Relaxed surfaces of Ga2SeS2 (I41md)

Miller indices refer to the conventional cell with roughly a = 6.8 Å, c = 10.3 Å. A slab's termination, or an adsorbate's site, needn't be the most stable one. Unless it was free, the lattice is the bulk crystal's, which may come from another functional.

A (110) slab (12 Ga, 12 S and 6 Se atoms), relaxed in r2SCAN+rVV10:
30
Lattice="7.0922 0 0 -0.4678 7.0767 0 0 0 28.6814" pbc="T T F"
S 1.411 2.488 7.119
Ga 1.56 4.594 7.536
Se 0.356 6.394 8.287
S 3.515 4.64 8.827
Ga 2.392 2.564 9.213
S 4.172 1.156 9.459
Ga 2.31 6.381 9.664
Se 0.777 2.803 10.931
Ga 4.373 0.868 11.783
S 2.126 6.413 11.946
S 5.617 6.422 11.861
Ga 0.828 0.792 12.094
Se 4.154 2.733 13.179
Ga 5.858 6.176 14.183
S 0.35 4.531 14.284
S 0.584 0.993 14.398
Ga 6.092 2.638 14.498
Se 3.92 6.271 15.502
Ga 0.594 4.331 16.588
S 2.36 2.875 16.735
S 5.851 2.883 16.821
Ga 4.139 4.406 16.898
Se 0.543 6.341 17.75
Ga 2.544 2.843 19.018
S 3.938 4.695 19.222
Ga 2.158 6.102 19.468
S 3.749 1.102 19.854
Se 0.59 2.856 20.394
Ga 1.794 1.056 21.146
S 1.177 6.026 21.562

A (310) slab (20 Ga, 20 S and 10 Se atoms), relaxed in r2SCAN+rVV10 with the first 21 atoms held:
50
Lattice="10.3553 0 0 -5.1776 10.8376 0 0 0 26.1313" pbc="T T F"
Se 6.332 6.503 10.898
Ga 2.596 10.251 11.305
S 2.283 4.864 11.444
Ga 0.007 5.012 11.395
S 4.871 10.3 11.453
Se -1.434 3.251 11.982
S 2.283 1.639 12.519
S -0.306 7.04 12.511
Ga 0.007 1.491 12.569
Ga -2.582 7.089 12.659
Se 6.332 0 13.066
Ga 2.596 3.748 13.473
S 4.871 3.797 13.621
S -2.895 9.199 13.612
Ga 5.185 9.347 13.563
Se 3.743 7.586 14.149
S 10.049 0.538 14.678
Ga 5.185 5.826 14.736
S 7.46 5.974 14.687
Ga 7.773 0.587 14.826
Se 1.155 4.335 15.233
S 5.265 0.981 7.027
S 7.028 4.283 7.712
Se 1.524 1.919 8.608
Ga 6.257 2.438 8.618
Ga 1.013 10.182 8.561
Ga 3.639 0.957 8.682
Se -1.245 9.331 8.969
S -0.391 5.816 9.225
S 7.755 0.801 9.278
Ga 7.731 5.411 9.451
S 2.087 8.432 9.82
S 4.764 2.168 10.342
Ga -0.023 7.816 10.399
Ga 2.524 2.798 10.545
S 7.556 2.716 15.545
Ga -2.563 8.079 15.642
Ga 5.376 2.764 15.723
S -0.304 8.066 15.818
Se 3.85 1.055 16.193
S 2.354 10.131 16.675
S 4.876 4.863 16.843
Ga 2.659 5.231 16.758
Ga 0.168 10.18 16.855
Se -4.051 9.008 17.227
Ga 0.089 7.188 17.994
S 2.153 6.51 18.418
Ga -2.387 8.241 18.633
Se -1.839 5.998 18.753
S -0.396 9.297 19.003

A (101) slab (12 Ga, 12 S and 6 Se atoms), relaxed in r2SCAN+rVV10 with the first 13 atoms held:
30
Lattice="6.8543 0 0 -3.4271 6.2091 0 0 0 30.3348" pbc="T T F"
Ga 0 3.723 11.934
Se 0 1.497 12.686
S 0 5.535 13.32
Se 3.427 3.656 14.115
Ga -1.571 4.858 14.91
Ga 1.571 4.858 14.91
Ga 0 1.674 15.029
S 1.7 0.546 16.166
S 5.154 0.546 16.166
S 0 3.658 16.155
Ga 3.427 6.149 17.649
Se 3.427 3.923 18.401
S 0 1.751 19.035
Se 3.427 0.174 7.174
S 3.427 2.387 7.545
Se 0 1.148 8.529
Ga 1.836 2.351 9.328
Ga 5.018 2.351 9.328
Ga 0 5.614 9.456
S -1.709 4.364 10.384
S 1.709 4.364 10.384
S 3.427 1.322 10.702
Se 0 6.106 19.875
Ga 1.568 1.119 20.649
Ga 5.286 1.119 20.649
Ga 3.427 4.059 20.796
S 1.718 2.999 21.873
S 5.136 2.999 21.873
S 3.427 6.085 21.873
Ga 3.427 1.853 23.429

A (211) slab (32 Ga, 32 S and 16 Se atoms), relaxed in r2SCAN+rVV10 with the first 24 atoms held:
80
Lattice="12.0109 0 0 3.3592 13.7808 0 0 0 25.697" pbc="T T F"
Ga 9.171 5.359 10.788
Ga 10.851 12.25 10.788
S 10.286 3.455 11.367
S 11.965 10.345 11.367
Ga 12.324 4.35 12.075
Ga 6.481 4.452 12.136
Ga 14.004 11.24 12.075
Ga 8.161 11.342 12.136
Ga 5.56 1.026 12.319
Ga 7.24 7.917 12.319
Se 4.271 5.15 12.522
Se 5.951 12.041 12.522
S 7.329 2.458 12.849
S 8.176 5.901 12.831
S 9.008 9.348 12.849
S 9.856 12.791 12.831
S 1.339 2.467 12.854
S 3.018 9.358 12.854
Se 12.232 6.378 13.257
Se 13.912 13.269 13.257
Ga 3.304 3.38 13.727
Ga 4.983 10.271 13.727
S 4.418 1.476 14.306
S 6.098 8.367 14.306
S 14.623 13.32 6.854
S 13.079 7.027 7.061
Se 10.679 3.768 7.43
Se 12.428 9.14 7.378
S 4.82 6.242 7.501
S 6.44 12.968 7.518
S 8.501 7.037 7.778
Ga 4.45 13.734 7.931
Ga 11.73 5.637 8.42
Ga 3.026 6.938 8.461
Ga 6.539 6.601 8.992
Ga 13.882 13.218 9.002
Ga 11.54 2.896 9.427
Se 9.992 7.194 9.419
Ga 7.603 13.239 9.371
Se 8.365 0.197 9.484
Ga 13.306 9.554 9.585
S 8.815 11.401 9.849
S 0.316 0.802 9.91
S 1.18 4.508 9.864
S 7.19 4.541 9.877
S 2.823 11.296 9.865
S 2.278 7.69 10.337
Se 4.349 1.52 10.371
Se 5.995 8.382 10.43
Ga 6.439 2.373 14.998
Ga 8.114 9.315 15.025
Ga 0.628 2.451 15.101
Ga 2.31 9.312 15.084
Ga 15.017 12.826 15.318
Ga 13.333 6.007 15.35
Se 12.115 10.036 15.359
Se 10.41 3.177 15.47
S 1.399 0.454 15.786
S 7.486 0.479 15.789
S 2.289 3.939 15.772
S 3.12 7.341 15.802
S 3.992 10.819 15.783
Se 8.378 11.466 15.851
S 9.063 7.476 15.956
Se 6.34 4.433 16.114
Ga 9.514 1.373 16.649
Ga 11.107 8.356 16.678
S 12.135 6.407 17.249
S 13.821 13.227 17.271
Ga 7.842 4.197 17.852
Ga 6.958 0.417 17.991
Ga 8.645 10.778 18.104
Ga 2.153 7.728 18.195
Ga 8.467 7.762 18.25
Ga 0.684 0.444 18.264
S 8.409 2.096 18.67
S 10.321 9.175 18.683
Se 6.815 9.359 18.735
S 8.594 5.698 19.205
Se 9.171 12.846 19.378

A (110) slab (24 Ga, 24 S and 12 Se atoms), relaxed in r2SCAN+rVV10 with the first 28 atoms held:
60
Lattice="7.0922 0 0 0.9355 14.1534 0 0 0 28.6814" pbc="T T F"
Ga 6.328 0.806 11.817
Ga 6.796 7.883 11.817
S 1.513 6.408 11.908
S 5.059 6.408 11.927
S 1.98 13.485 11.908
S 5.527 13.485 11.927
Ga 2.782 0.806 12.018
Ga 3.249 7.883 12.018
Se 6.483 2.749 13.129
Se 6.951 9.826 13.129
Ga 4.768 6.261 14.24
Ga 5.236 13.338 14.24
S 2.948 1.087 14.331
S 3.416 8.164 14.331
Ga 4.534 2.722 14.441
S 3.182 4.625 14.35
Ga 5.002 9.799 14.441
S 3.65 11.702 14.35
Se 6.717 6.288 15.552
Se 7.185 13.364 15.552
Ga 3.016 4.345 16.663
Ga 3.483 11.421 16.663
S 1.279 2.87 16.774
S 4.825 2.87 16.754
S 1.747 9.947 16.774
S 5.293 9.947 16.754
Ga 6.562 4.345 16.865
Ga 7.029 11.421 16.865
S 5.346 10.034 6.677
S 1.957 9.825 7.059
Ga 3.724 11.181 7.59
Ga 7.037 10.307 8.082
Se 3.554 13.321 8.37
Se 3.269 6.467 8.484
S 6.859 4.542 9.02
Ga 2.44 8.6 8.981
S 6.484 1.098 9.488
S 7.158 8.21 9.467
Ga 1.256 6.065 9.585
Ga 1.554 13.204 9.609
S 6.94 11.798 9.652
Ga 0.803 2.813 9.794
Se 2.924 2.755 10.704
Se 3.384 9.86 10.746
Se 3.151 6.321 17.934
Se 3.625 13.374 17.974
Ga 1.506 13.428 18.888
S 6.707 8.259 19.031
Ga 1.021 2.527 19.098
Ga 1.321 9.666 19.071
S 6.925 4.67 19.215
S 7.186 11.714 19.193
S 6.627 1.004 19.662
Ga 2.206 5.062 19.699
Se 3.039 2.929 20.191
Se 3.32 9.782 20.314
Ga 6.804 6.772 20.603
Ga 3.49 7.644 21.095
S 1.724 6.285 21.623
S 5.113 6.495 22.006
